Relaxed crystal structures

HfTiO4 (P21/c), relaxed in r2SCAN:
{"group": "P2_1/c", "cell": {"a": 5.152, "b": 9.94, "c": 5.009, "beta": 91.4}, "sites": [["Hf", "4e", 0.1778, 0.1408, 0.0169], ["Ti", "4e", 0.6658, 0.3738, 0.9606], ["O", "4e", 0.338, 0.0291, 0.3309], ["O", "4e", 0.8289, 0.4501, 0.6652], ["O", "4e", 0.4477, 0.2299, 0.7507], ["O", "4e", 0.9573, 0.3032, 0.1583]]}

HfO2 (Pbca), relaxed in r2SCAN:
{"group": "Pbca", "cell": {"a": 20.235, "b": 5.172, "c": 5.294}, "sites": [["Hf", "8c", 0.194, 0.0412, 0.0772], ["Hf", "8c", 0.0559, 0.9581, 0.7558], ["O", "8c", 0.1417, 0.3304, 0.2538], ["O", "8c", 0.1078, 0.6681, 0.5854], ["O", "8c", 0.2367, 0.7529, 0.3322], ["O", "8c", 0.0127, 0.2427, 0.5129]]}
